Relaxed structures: AgGa2AsSe2

In AgGa2AsSe2, one Ga atom in 10 was replaced by Zn, Ge or Sn. All runs used one cell of 30 atoms, in which the atoms and the lattice relaxed.

AgGa2AsSe2 (I-4m2), relaxed in r2SCAN+D3(BJ):
{"group": "I-4m2", "cell": {"a": 3.961, "c": 18.226}, "sites": [["Ag", "2a", 0, 0, 0], ["As", "2d", 0, 0.5, 0.75], ["Ga", "4e", 0, 0, 0.3272], ["Se", "4f", 0, 0.5, 0.0948]]}

Zn substituting for Ga in AgGa2AsSe2 (I-4m2), 1 in 10, relaxed in r2SCAN:
30
Lattice="7.9349 -3.9961 0 -3.9633 -7.9839 0 -5.9491 -1.9939 -9.141" pbc="T T T"
Se -1.978 -11.978 -7.412
Se -5.936 -7.991 -7.397
Se -1.979 -7.972 -7.434
Se -5.949 -4.003 -7.434
Se -1.993 -3.984 -7.397
Ga 0 -12.008 -5.968
Ga -3.945 -8.012 -5.962
Ga 0.003 -7.986 -5.998
Ga -3.984 -3.963 -5.962
Ga 0.006 -3.963 -5.968
As 0.022 -9.983 -4.583
As -3.964 -5.988 -4.576
As -0.015 -5.988 -4.583
As -3.996 -9.981 -4.549
As 4.002 -5.99 -4.549
Ga -1.987 -9.987 -3.203
Ga 1.994 -5.984 -3.203
Ga 1.995 -9.982 -3.136
Ga -1.988 -5.989 -3.136
Zn -1.982 -1.996 -3.098
Se 1.985 -3.994 -1.754
Se -1.977 -8.015 -1.741
Se 1.984 -7.956 -1.741
Se -1.977 -4.038 -1.711
Se 5.947 -3.949 -1.711
Ag 3.966 -11.969 -0.012
Ag 0.003 -7.986 0
Ag 3.975 -7.999 -0.012
Ag 0.005 -4.032 -0.016
Ag 3.965 -3.956 -0.016

Zn substituting for Ga in AgGa2AsSe2 (I-4m2), 1 in 10, relaxed in PBEsol:
30
Lattice="7.9259 -3.99 0 -3.9584 -7.971 0 -5.9422 -1.9905 -9.005" pbc="T T T"
Se -1.977 -7.959 -7.37
Se -5.942 -3.996 -7.37
Se -1.976 -11.958 -7.347
Se -5.929 -7.978 -7.331
Se -1.99 -3.977 -7.331
Ga 0 -11.99 -5.897
Ga -3.939 -8.001 -5.892
Ga 0.004 -7.973 -5.928
Ga -3.98 -3.954 -5.892
Ga 0.007 -3.955 -5.897
As -4 -9.965 -4.475
As 0.023 -9.968 -4.516
As -3.959 -5.978 -4.511
As -0.016 -5.977 -4.516
As 4.007 -5.981 -4.475
Ga -1.985 -9.971 -3.138
Ga 1.994 -9.969 -3.072
Ga -1.987 -5.977 -3.072
Ga 1.992 -5.975 -3.138
Zn -1.98 -1.992 -3.029
Se -1.975 -7.999 -1.671
Se 1.982 -7.946 -1.671
Se 1.983 -3.987 -1.684
Se -1.975 -4.021 -1.647
Se 5.941 -3.954 -1.647
Ag 3.964 -11.951 -0.009
Ag 0.004 -7.973 0
Ag 3.969 -7.985 -0.009
Ag 0.006 -4.023 -0.013
Ag 3.96 -3.952 -0.013

Zn substituting for Ga in AgGa2AsSe2 (I-4m2), 1 in 10, relaxed in r2SCAN+D3(BJ):
30
Lattice="7.8847 -3.9728 0 -3.9382 -7.9372 0 -5.9114 -1.9822 -9.0985" pbc="T T T"
Ag -5.908 -9.921 -9.097
Se -1.966 -11.907 -7.382
Se -5.898 -7.944 -7.368
Se -1.967 -7.926 -7.405
Se -5.911 -3.979 -7.405
Se -1.98 -3.961 -7.368
Ga 0.003 -7.939 -5.973
Ga 0.001 -11.937 -5.943
Ga -3.92 -7.965 -5.937
Ga -3.958 -3.94 -5.937
Ga 0.006 -3.94 -5.943
As 0.023 -9.925 -4.563
As -3.939 -5.952 -4.554
As -0.016 -5.953 -4.563
As -3.973 -9.923 -4.528
As 3.98 -5.955 -4.528
Ga -1.975 -9.929 -3.187
Ga 1.982 -5.949 -3.187
Ga 1.982 -9.924 -3.119
Ga -1.975 -5.954 -3.119
Zn -1.97 -1.984 -3.077
Se -1.964 -7.969 -1.73
Se 1.971 -7.909 -1.73
Se -1.965 -4.013 -1.697
Se 1.972 -3.97 -1.743
Se 5.909 -3.927 -1.697
Ag 3.945 -11.899 -0.011
Ag 3.947 -7.952 -0.011
Ag 0.009 -4.007 -0.015
Ag 3.936 -3.934 -0.015

Ge substituting for Ga in AgGa2AsSe2 (I-4m2), 1 in 10, relaxed in r2SCAN:
30
Lattice="7.9488 -4.0501 0 -3.9775 -8.1062 0 -5.9632 -2.028 -9.1066" pbc="T T T"
Ag -2.012 -14.148 -9.078
Ag -1.97 -10.168 -9.078
Ag -5.96 -6.067 -9.089
Ag -1.993 -6.093 -9.089
Se -5.967 -8.113 -7.411
Se -1.998 -8.116 -7.4
Se -5.956 -4.044 -7.4
Se -1.987 -4.047 -7.411
Se -1.991 -12.158 -7.348
Ga 0.027 -12.135 -5.951
Ga -4.001 -8.094 -5.967
Ga -0.002 -8.105 -5.981
Ga -3.953 -4.066 -5.967
Ga -0.032 -4.075 -5.951
As -4.005 -10.136 -4.575
As -0.004 -10.111 -4.57
As -3.977 -6.08 -4.565
As -0.001 -6.099 -4.57
As 4.001 -6.074 -4.575
Ga -2 -10.161 -3.155
Ga 1.995 -6.049 -3.155
Ga 1.981 -10.024 -3.143
Ga -1.986 -6.186 -3.143
Ge -1.988 -2.027 -3.025
Se 1.978 -11.998 -1.719
Se -2.009 -8.185 -1.731
Se 2.004 -8.025 -1.731
Se -1.983 -4.212 -1.719
Se 1.986 -4.052 -1.749
Ag -0.002 -8.105 -0.012

Ge substituting for Ga in AgGa2AsSe2 (I-4m2), 1 in 10, relaxed in PBEsol:
30
Lattice="7.9525 -4.0421 0 -3.9814 -8.0942 0 -5.9669 -2.0261 -8.9564" pbc="T T T"
Ag -2.018 -14.13 -8.933
Ag -1.971 -10.148 -8.933
Ag -5.963 -6.057 -8.933
Ag -1.998 -6.085 -8.933
Se -1.995 -12.139 -7.279
Se -5.97 -8.102 -7.338
Se -1.997 -8.108 -7.323
Se -5.964 -4.035 -7.323
Se -1.99 -4.04 -7.338
Ga 0.023 -12.115 -5.877
Ga -4.002 -8.08 -5.891
Ga -0.004 -8.092 -5.897
Ga -3.959 -4.063 -5.891
Ga -0.032 -4.069 -5.877
As -4.005 -10.12 -4.504
As -0.009 -10.098 -4.49
As -3.98 -6.071 -4.487
As 0.001 -6.086 -4.49
As 3.997 -6.064 -4.504
Ga -2.005 -10.142 -3.076
Ga 1.979 -10.021 -3.071
Ga -1.987 -6.163 -3.071
Ga 1.997 -6.042 -3.076
Ge -1.99 -2.024 -2.971
Se -2.012 -8.159 -1.651
Se 2.004 -8.025 -1.651
Se 1.987 -4.045 -1.666
Se 1.972 -12.008 -1.645
Se -1.98 -4.176 -1.645
Ag -0.004 -8.092 -0.014

Ge substituting for Ga in AgGa2AsSe2 (I-4m2), 1 in 10, relaxed in r2SCAN+D3(BJ):
30
Lattice="7.9015 -4.0285 0 -3.9537 -8.0627 0 -5.9276 -2.0171 -9.0591" pbc="T T T"
Ag -2.002 -14.069 -9.03
Ag -1.957 -10.116 -9.03
Ag -1.983 -6.067 -9.04
Ag -5.924 -6.027 -9.04
Se -5.932 -8.068 -7.38
Se -1.988 -8.076 -7.365
Se -5.918 -4.018 -7.365
Se -1.975 -4.027 -7.38
Se -1.979 -12.093 -7.31
Ga -0.002 -8.062 -5.954
Ga 0.03 -12.071 -5.92
Ga -3.98 -8.052 -5.938
Ga -0.034 -4.052 -5.92
Ga -3.927 -4.043 -5.938
As -3.986 -10.082 -4.549
As -0.005 -10.056 -4.548
As 0 -6.067 -4.548
As -3.953 -6.047 -4.543
As 3.982 -6.041 -4.549
Ga -1.989 -10.108 -3.138
Ga 1.969 -9.964 -3.127
Ga -1.974 -6.159 -3.127
Ga 1.984 -6.015 -3.138
Ge -1.976 -2.016 -3
Se 1.965 -11.931 -1.706
Se -1.998 -8.144 -1.718
Se 1.993 -7.979 -1.718
Se -1.97 -4.192 -1.706
Se 1.974 -4.03 -1.737
Ag -0.002 -8.062 -0.012

Sn substituting for Ga in AgGa2AsSe2 (I-4m2), 1 in 10, spin-polarized, relaxed in r2SCAN:
30
Lattice="7.982 -4.0826 0 -3.993 -8.1688 0 -5.9875 -2.0431 -9.1082" pbc="T T T"
Ag -9.915 -10.176 -9.064
Ag -2.063 -10.246 -9.064
Ag -5.899 -6.141 -9.07
Ag -2.087 -6.113 -9.07
Se -5.976 -8.203 -7.412
Se -2.013 -8.168 -7.426
Se -5.972 -4.085 -7.426
Se -2.009 -4.05 -7.412
Se -1.998 -12.252 -7.346
Ga 0.034 -12.23 -5.964
Ga -4.009 -8.165 -5.972
Ga -0.002 -8.168 -6.016
Ga -3.976 -4.089 -5.972
Ga -0.037 -4.107 -5.964
As -3.975 -10.222 -4.601
As 0.035 -10.183 -4.605
As -0.038 -6.153 -4.605
As -3.993 -6.127 -4.582
As 3.972 -6.114 -4.601
Ga -1.966 -10.261 -3.214
Ga 2.004 -10.044 -3.156
Ga -2.007 -6.292 -3.156
Ga 1.963 -6.076 -3.214
Sn -1.996 -2.042 -2.83
Se -2.007 -8.308 -1.771
Se 2.003 -8.028 -1.771
Se 1.995 -4.084 -1.803
Se 1.987 -11.865 -1.577
Se -1.99 -4.472 -1.577
Ag -0.002 -8.168 -0.04

Sn substituting for Ga in AgGa2AsSe2 (I-4m2), 1 in 10, spin-polarized, relaxed in PBEsol:
30
Lattice="7.9863 -4.0778 0 -3.9945 -8.1579 0 -5.9904 -2.04 -8.959" pbc="T T T"
Ag -9.931 -10.176 -8.911
Ag -2.052 -10.219 -8.911
Ag -5.921 -6.14 -8.918
Ag -2.067 -6.097 -8.918
Se -2.006 -8.151 -7.351
Se -5.983 -4.086 -7.351
Se -1.998 -12.236 -7.286
Se -5.977 -8.196 -7.337
Se -2.012 -4.041 -7.337
Ga 0.03 -12.21 -5.892
Ga -0.001 -8.157 -5.928
Ga -4.004 -8.15 -5.897
Ga -3.985 -4.087 -5.897
Ga -0.032 -4.105 -5.892
As -3.961 -10.209 -4.538
As 0.032 -10.173 -4.522
As -3.994 -6.119 -4.504
As -0.034 -6.141 -4.522
As 3.959 -6.106 -4.538
Ga -1.967 -10.245 -3.125
Ga 2.005 -10.046 -3.082
Ga -2.007 -6.269 -3.082
Ga 1.965 -6.07 -3.125
Sn -1.997 -2.04 -2.805
Se -2.01 -8.279 -1.686
Se 2.008 -8.035 -1.686
Se 1.996 -4.078 -1.708
Se 1.992 -11.897 -1.517
Se -1.994 -4.418 -1.517
Ag -0.001 -8.157 -0.041

Sn substituting for Ga in AgGa2AsSe2 (I-4m2), 1 in 10, spin-polarized, relaxed in r2SCAN+D3(BJ):
30
Lattice="7.9312 -4.0609 0 -3.9682 -8.1266 0 -5.9497 -2.0329 -9.0582" pbc="T T T"
Ag -2.055 -10.198 -9.015
Ag -9.849 -10.119 -9.015
Ag -5.85 -6.098 -9.019
Ag -2.085 -6.092 -9.019
Se -5.939 -8.159 -7.382
Se -2.004 -8.132 -7.39
Se -5.931 -4.058 -7.39
Se -1.997 -4.032 -7.382
Se -1.986 -12.189 -7.304
Ga -0.002 -8.126 -5.988
Ga 0.037 -12.168 -5.932
Ga -3.988 -8.125 -5.939
Ga -3.947 -4.066 -5.939
Ga -0.042 -4.084 -5.932
As -3.961 -10.17 -4.572
As 0.036 -10.129 -4.584
As -3.968 -6.095 -4.559
As -0.04 -6.122 -4.584
As 3.957 -6.082 -4.572
Ga -1.955 -10.209 -3.201
Ga 1.951 -6.043 -3.201
Ga 1.99 -9.987 -3.138
Ga -1.994 -6.264 -3.138
Sn -1.984 -2.032 -2.791
Se -1.994 -8.27 -1.76
Se 1.99 -7.982 -1.76
Se 1.982 -4.062 -1.796
Se 1.97 -11.792 -1.558
Se -1.974 -4.459 -1.558
Ag -0.002 -8.126 -0.04
